Relaxed structures: P63/mmc GaS(0001) on Immm Na2PtO2(001)

5 cells of GaS(0001) on 4 of Na2PtO2(001), with [1-100] along [100]; the film is strained by +1.5% and +1.2% in the plane and −0.6% along its normal. The learned potential PET-MAD placed the film on the substrate, for up to three pairs of terminations. DFT then relaxed up to 6 Å on each side of the interface, with the rest of the substrate held and the rest of the film rigid, and the same atoms of each slab alone.

The interface (30 Ga, 32 Na, 32 O, 16 Pt and 30 S atoms), relaxed in r2SCAN+rVV10:
140
Lattice="-6.2719 0 0 -3.1359 -9.0776 0 0 0 53.76" pbc="T T F"
Na -6.273 -9.068 7.031
Na -3.137 -9.068 7.031
Na -6.273 -4.529 7.031
Na -3.137 -4.529 7.031
O -6.267 -6.799 7.202
O -3.131 -6.799 7.202
O -6.267 -2.26 7.202
O -3.131 -2.26 7.202
Pt -7.836 -6.809 8.502
Pt -4.7 -6.809 8.502
Pt -4.7 -2.27 8.502
Pt -1.564 -2.27 8.502
O -6.267 -6.806 9.834
O -3.131 -6.806 9.834
O -6.267 -2.268 9.834
O -3.131 -2.268 9.834
Na -6.275 -9.077 10.219
Na -3.139 -9.077 10.219
Na -6.275 -4.538 10.219
Na -3.139 -4.538 10.219
Na -7.834 -6.809 11.567
Na -4.698 -6.809 11.567
Na -4.698 -2.27 11.567
Na -1.562 -2.27 11.567
O -4.704 -4.539 11.922
O -1.568 -4.539 11.922
O -4.704 0 11.922
O -1.568 0 11.922
Pt -6.272 -4.539 13.247
Pt -3.136 -4.539 13.247
Pt -3.136 0 13.247
Pt 0 0 13.247
O -4.704 -4.539 14.571
O -1.568 -4.539 14.571
O -4.704 0 14.571
O -1.568 0 14.571
Na -7.84 -6.808 14.893
Na -4.704 -6.808 14.893
Na -4.704 -2.269 14.893
Na -1.568 -2.269 14.893
Na -6.272 -4.539 16.276
Na -3.136 -4.539 16.276
Na -3.136 0 16.276
Na 0 0 16.276
O -6.272 -6.808 16.598
O -3.136 -6.808 16.598
O -6.272 -2.269 16.598
O -3.136 -2.269 16.598
Pt -7.84 -6.808 17.922
Pt -4.704 -6.808 17.922
Pt -4.704 -2.269 17.922
Pt -1.568 -2.269 17.922
O -6.272 -6.808 19.239
O -3.136 -6.809 19.239
O -6.272 -2.27 19.239
O -3.136 -2.27 19.239
Na -6.275 -4.539 19.585
Na -3.139 -4.54 19.584
Na -3.14 0 19.584
Na -0.004 -0.001 19.586
Na -7.839 -6.809 20.957
Na -4.704 -6.808 20.959
Na -4.705 -2.27 20.961
Na -1.57 -2.27 20.955
O -4.711 -9.077 21.303
O -4.705 -4.538 21.303
O -1.574 -4.54 21.303
O -4.705 -0.001 21.304
Pt -6.275 -4.552 22.628
Pt -3.14 -4.544 22.632
Pt -3.14 -0.012 22.633
Pt -0.004 -0.005 22.628
O -7.84 -4.56 23.919
O -4.712 -4.553 23.921
O -4.714 -0.021 23.921
O -1.568 -0.014 23.92
Na -7.841 -6.83 24.211
Na -4.704 -6.82 24.212
Na -4.695 -2.286 24.226
Na -1.548 -2.286 24.193
S -3.166 -7.68 26.745
S -6.301 -5.92 26.744
S -3.153 -4.054 26.735
S -3.152 -0.465 26.735
S -6.306 -2.262 26.767
Ga -5.262 -7.723 27.823
Ga -2.125 -5.872 27.82
Ga -5.227 -4.088 27.793
Ga -2.148 -2.259 27.849
Ga -5.226 -0.432 27.792
Ga -5.252 -4.076 30.236
Ga -5.252 -0.444 30.235
Ga -5.255 -7.707 30.255
Ga -2.119 -5.89 30.254
Ga -2.121 -2.26 30.271
S -3.164 -7.707 31.292
S -6.3 -5.892 31.292
S -3.164 -4.076 31.292
S -6.3 -2.261 31.292
S -3.164 -0.445 31.292
S -5.256 -7.705 34.437
S -2.12 -5.89 34.437
S -5.256 -4.074 34.437
S -2.12 -2.259 34.437
S -5.256 -0.443 34.437
Ga -3.163 -7.705 35.489
Ga -6.299 -5.889 35.489
Ga -3.163 -4.074 35.489
Ga -6.299 -2.258 35.489
Ga -3.163 -0.443 35.489
Ga -3.165 -7.706 37.93
Ga -6.301 -5.89 37.93
Ga -3.165 -4.075 37.93
Ga -6.301 -2.259 37.93
Ga -3.165 -0.444 37.93
S -5.257 -7.705 38.983
S -2.121 -5.89 38.983
S -5.257 -4.074 38.983
S -2.121 -2.259 38.983
S -5.257 -0.443 38.983
S -3.162 -7.705 42.129
S -6.297 -5.89 42.129
S -3.162 -4.074 42.129
S -6.297 -2.259 42.129
S -3.162 -0.443 42.129
Ga -5.253 -7.706 43.184
Ga -2.117 -5.891 43.184
Ga -5.253 -4.075 43.184
Ga -2.117 -2.26 43.184
Ga -5.253 -0.444 43.184
Ga -5.26 -7.706 45.63
Ga -2.124 -5.891 45.63
Ga -5.26 -4.075 45.63
Ga -2.124 -2.26 45.63
Ga -5.26 -0.444 45.63
S -3.167 -7.705 46.691
S -6.303 -5.89 46.691
S -3.167 -4.074 46.691
S -6.303 -2.259 46.691
S -3.167 -0.443 46.691

The strained slab of P63/mmc GaS(0001) alone (30 Ga and 30 S atoms), relaxed in r2SCAN+rVV10:
60
Lattice="-6.2719 0 0 -3.1359 -9.0776 0 0 0 33.6" pbc="T T F"
S -3.162 -7.705 6.836
S -6.298 -5.889 6.836
S -3.162 -4.074 6.836
S -6.298 -2.258 6.836
S -3.162 -0.443 6.836
Ga -5.254 -7.704 7.888
Ga -2.118 -5.889 7.888
Ga -5.254 -4.073 7.888
Ga -2.118 -2.258 7.888
Ga -5.254 -0.442 7.888
Ga -5.255 -7.704 10.327
Ga -2.119 -5.889 10.327
Ga -5.255 -4.073 10.327
Ga -2.119 -2.258 10.327
Ga -5.255 -0.442 10.327
S -3.163 -7.705 11.377
S -6.298 -5.889 11.377
S -3.163 -4.074 11.377
S -6.298 -2.258 11.377
S -3.162 -0.443 11.377
S -5.254 -7.703 14.522
S -2.118 -5.888 14.522
S -5.254 -4.072 14.522
S -2.118 -2.256 14.522
S -5.254 -0.441 14.522
Ga -3.161 -7.702 15.575
Ga -6.297 -5.887 15.575
Ga -3.161 -4.071 15.575
Ga -6.297 -2.256 15.575
Ga -3.161 -0.44 15.575
Ga -3.164 -7.703 18.015
Ga -6.299 -5.888 18.015
Ga -3.163 -4.072 18.015
Ga -6.299 -2.257 18.015
Ga -3.163 -0.441 18.015
S -5.255 -7.703 19.069
S -2.119 -5.887 19.069
S -5.255 -4.072 19.069
S -2.119 -2.256 19.069
S -5.255 -0.441 19.069
S -3.16 -7.703 22.215
S -6.296 -5.887 22.215
S -3.16 -4.072 22.215
S -6.296 -2.256 22.215
S -3.16 -0.441 22.215
Ga -5.251 -7.704 23.27
Ga -2.115 -5.888 23.27
Ga -5.251 -4.073 23.27
Ga -2.115 -2.257 23.27
Ga -5.251 -0.442 23.27
Ga -5.259 -7.704 25.716
Ga -2.123 -5.888 25.716
Ga -5.259 -4.073 25.716
Ga -2.123 -2.257 25.716
Ga -5.259 -0.442 25.716
S -3.166 -7.703 26.776
S -6.302 -5.888 26.776
S -3.166 -4.072 26.776
S -6.302 -2.256 26.776
S -3.166 -0.441 26.776
